Relaxed surfaces of CuCr2Te4 (Fd-3m)

Miller indices refer to the conventional cell with roughly a = 11.2 Å. A slab's termination, or an adsorbate's site, needn't be the most stable one. Unless it was free, the lattice is the bulk crystal's, which may come from another functional.

A (100) slab (16 Cr, 8 Cu and 32 Te atoms, net moment 43 μB), relaxed in r2SCAN with the first 26 atoms held:
56
Lattice="7.9218 0 0 0 15.8435 0 0 0 25.4831" pbc="T T F"
Te 3.961 0.102 11.269
Cr 1.98 1.98 11.341
Cr 5.941 1.98 11.341
Te 3.961 3.859 11.269
Te 3.961 8.024 11.269
Cr 1.98 9.902 11.341
Cr 5.941 9.902 11.341
Te 3.961 11.781 11.269
Te 0 0.102 11.413
Te 0 3.859 11.413
Te 0 8.024 11.413
Te 0 11.781 11.413
Cu 3.961 5.941 12.742
Cu 3.961 13.863 12.742
Cr 0 0 14.142
Te 1.879 1.98 14.07
Te 6.043 1.98 14.07
Cr 0 3.961 14.142
Cr 0 7.922 14.142
Te 1.879 9.902 14.07
Te 6.043 9.902 14.07
Cr 0 11.883 14.142
Te 1.879 5.941 14.214
Te 6.043 5.941 14.214
Te 1.879 13.863 14.214
Te 6.043 13.863 14.214
Cu 0 1.98 7.794
Te 2.095 5.99 8.361
Te 5.826 5.99 8.361
Te 2.095 13.815 8.361
Te 5.826 13.815 8.361
Te 2.257 1.98 8.552
Te 5.665 1.98 8.552
Te 2.096 9.902 8.593
Te 5.826 9.902 8.593
Cr 3.961 4.134 8.663
Cr 3.961 7.927 8.676
Cr 3.961 11.877 8.676
Cr 3.961 15.67 8.663
Cu 0 5.956 9.842
Cu 0 13.848 9.842
Cu 3.961 9.902 15.621
Cu 3.961 1.98 15.66
Cu 0 1.98 15.953
Cr 2.055 5.971 16.803
Cr 5.867 5.971 16.803
Cr 2.055 13.833 16.803
Cr 5.867 13.833 16.803
Te 0 7.789 16.894
Te 0 12.015 16.894
Te 3.961 4.103 17.094
Te 0 4.206 17.086
Te 3.961 7.812 17.092
Te 3.961 11.992 17.092
Te 0 15.599 17.086
Te 3.961 15.701 17.094

A (100) slab (8 Cr, 4 Cu and 16 Te atoms, net moment 21.4 μB), relaxed in r2SCAN with the first 14 atoms held:
28
Lattice="7.9218 0 0 0 7.9218 0 0 0 24.1547" pbc="T T F"
Te 5.941 1.879 9.941
Te 5.941 6.043 9.941
Cr 0 0 10.013
Cr 3.961 0 10.013
Te 1.98 1.879 10.085
Te 1.98 6.043 10.085
Cu 5.941 3.961 11.413
Te 0.102 0 12.742
Te 3.859 0 12.742
Cr 1.98 1.98 12.814
Cr 1.98 5.941 12.814
Te 0.102 3.961 12.886
Te 3.859 3.961 12.886
Cu 5.941 0 14.214
Te 4.1 3.961 7.084
Te 7.783 3.961 7.084
Te 4.105 0 7.265
Te 7.778 0 7.265
Cr 5.941 2.018 7.349
Cr 5.941 5.904 7.349
Cu 1.98 3.961 8.512
Cr 4.124 3.961 15.489
Cr 7.759 3.961 15.489
Te 1.98 2.258 15.611
Te 1.98 5.664 15.611
Te 5.941 2.048 15.814
Te 5.941 5.874 15.814
Cu 1.98 0 16.368

A (111) slab (16 Cr, 8 Cu and 32 Te atoms, net moment 45.9 μB), relaxed in r2SCAN:
56
Lattice="7.9218 0 0 0 13.7209 0 0 0 27.2162" pbc="T T F"
Cr 5.941 3.395 7.397
Cu 1.98 5.828 8.467
Te 1.98 8.261 8.722
Te 0.206 11.304 8.696
Te 3.755 11.304 8.696
Te 5.941 1.192 8.828
Te 4.049 4.537 8.815
Te 7.833 4.537 8.815
Cu 5.941 12.434 8.778
Te 1.98 1.117 8.872
Te 5.941 8.033 8.868
Cr 0.021 2.267 10.402
Cr 3.939 2.267 10.402
Cr 5.941 5.758 10.399
Cr 0.012 9.163 10.366
Cr 3.949 9.163 10.366
Cr 1.98 12.55 10.365
Te 0.111 0.036 11.947
Te 3.849 0.036 11.947
Te 5.941 3.433 11.878
Te 4.046 6.938 11.941
Te 7.836 6.938 11.941
Te 5.941 10.191 11.923
Te 1.98 10.292 11.89
Te 1.98 3.303 11.967
Cu 1.98 5.716 12.803
Cu 5.941 12.581 12.799
Cr 1.98 1.124 13.626
Cr 5.941 8.023 13.59
Cu 5.941 3.431 14.413
Cu 1.98 10.287 14.417
Te 5.941 5.844 15.25
Te 0.085 2.209 15.275
Te 3.875 2.209 15.275
Te 1.98 5.715 15.338
Te 4.072 9.111 15.269
Te 7.81 9.111 15.269
Te 5.941 12.577 15.326
Te 1.98 12.677 15.293
Cr 1.98 3.389 16.817
Cr 3.982 6.88 16.814
Cr 7.9 6.88 16.814
Cr 5.941 10.318 16.851
Cr 3.973 13.705 16.85
Cr 7.91 13.705 16.85
Te 1.98 1.114 18.348
Te 5.941 8.03 18.344
Te 0.088 4.611 18.401
Te 3.873 4.611 18.401
Te 1.98 7.955 18.389
Cu 1.98 10.434 18.438
Te 5.941 0.887 18.494
Te 4.167 11.564 18.521
Te 7.715 11.564 18.521
Cu 5.941 3.319 18.749
Cr 1.98 5.752 19.819

A (311) slab (16 Cr, 8 Cu and 32 Te atoms, net moment 44.7 μB), relaxed in r2SCAN with the first 22 atoms held:
56
Lattice="7.9218 0 0 -3.9609 13.1367 0 0 0 27.7914" pbc="T T F"
Cr 0 3.583 11.427
Cr 3.961 3.583 11.427
Cr 1.98 10.151 11.427
Cu -1.98 7.763 11.85
Te 1.98 5.313 12.163
Te 5.941 5.251 12.294
Te 0.102 11.912 12.337
Te 3.859 11.912 12.337
Cr 5.941 0.597 13.116
Te -0.102 2.419 13.896
Te 4.063 2.419 13.896
Te 1.98 9.08 13.939
Te -1.98 9.018 14.069
Cu 1.98 6.568 14.383
Cr 5.941 4.18 14.805
Cr 0 10.748 14.805
Cr 3.961 10.748 14.805
Cu 1.98 1.791 15.228
Te 1.98 12.478 15.541
Te -0.102 5.941 15.715
Te 4.063 5.941 15.715
Te -1.98 12.417 15.671
Te -1.954 8.081 7.008
Te 3.038 0.537 7.197
Te 2.013 7.868 7.282
Cu 6.003 5.845 8.092
Cr 3.975 9.533 8.096
Cr 0.045 9.474 8.169
Cr 2.075 2.814 8.314
Te -1.88 11.401 8.689
Cu 4.996 0.475 8.765
Te 0.172 4.67 8.873
Te 3.891 4.722 8.902
Te 1.987 11.233 8.859
Cr 2.008 6.564 9.715
Te 3.878 8.405 10.51
Te 0.124 8.357 10.558
Te 5.918 1.845 10.668
Te 1.96 1.852 10.754
Cu -1.98 12.449 11.004
Cr -1.963 7.745 16.526
Te 5.943 3.079 17.347
Te 4.099 9.593 17.304
Te 2.06 3.114 17.355
Te -0.161 9.653 17.357
Cu 5.818 0.534 17.817
Cr 4.015 4.864 18.09
Cu 1.961 8.539 18.113
Cr 0.046 4.737 18.223
Cr -2.054 11.54 18.169
Te -1.937 6.477 18.966
Te 2.068 6.327 19.247
Te 3.719 0.035 19.283
Cr 1.541 1.472 19.322
Te 3.728 12.721 19.313
Te 0.459 3.398 20.589

A (210) slab (20 Cr, 10 Cu and 40 Te atoms, net moment 56.5 μB), relaxed in r2SCAN with the first 22 atoms held:
70
Lattice="11.2031 0 0 -5.6015 12.5254 0 0 0 26.9342" pbc="T T F"
Cu 7.002 3.131 11.556
Te -0.072 7.483 12.086
Te 8.474 1.156 12.215
Cr 0 1.253 12.182
Te 2.729 1.349 12.15
Cr -2.801 7.515 12.182
Te 5.674 7.547 12.279
Cu -1.4 11.899 12.809
Te 0.072 3.725 13.338
Cr 2.801 3.758 13.435
Cr 5.602 10.02 13.435
Te 2.873 10.117 13.403
Te 5.53 3.79 13.531
Te -2.873 9.924 13.467
Cu 1.4 8.142 14.061
Te 5.53 12.493 14.591
Cr 8.402 0 14.687
Te 2.873 6.166 14.72
Cr 5.602 6.263 14.687
Te 8.33 6.359 14.655
Te 5.674 0.032 14.784
Cu -1.4 4.384 15.314
Te 8.732 4.276 6.753
Te 2.953 0.252 8.065
Cu 9.228 2.295 8.196
Te 5.843 6.26 8.262
Te 8.212 0.022 8.383
Cr -2.632 6.403 8.484
Te 0.081 6.356 8.465
Cr 5.565 0.064 8.646
Cr 7.096 4.033 8.735
Cu -3.727 11.021 9.452
Te 2.748 8.855 9.609
Cr 2.728 2.415 9.725
Te 5.376 2.42 9.739
Te 0.052 2.542 9.743
Te -2.635 8.772 9.69
Cr 0.103 8.69 9.786
Cu 4.289 6.899 10.212
Cr 2.807 11.274 10.845
Te 2.758 4.898 10.915
Cr 0.042 5.02 10.888
Te 8.51 5.071 10.886
Te 0.09 11.179 10.86
Te 5.534 11.314 11.014
Te 8.324 2.423 15.829
Te 5.667 8.729 15.853
Cr -2.788 8.781 15.929
Cr 5.594 2.493 15.96
Te 2.828 2.621 15.989
Te -0.06 8.893 15.994
Cu 1.254 0.689 16.69
Te -2.683 11.275 17.034
Te 5.491 4.968 17.134
Cr 2.766 5.102 17.19
Cr 0.03 11.35 17.236
Te 2.749 11.377 17.188
Te -0.057 5.117 17.379
Cu 4.213 9.35 17.892
Cr 8.71 1.323 18.205
Cr -0.004 7.718 18.348
Te 5.977 1.298 18.407
Te -2.74 7.652 18.446
Cu 7.598 5.252 18.453
Te 2.663 7.407 18.565
Te 0.053 0.695 18.973
Te 9.454 3.806 19.289
Cr -2.81 10.116 19.366
Te -0.154 10.067 19.7
Te 5.735 10.481 19.655
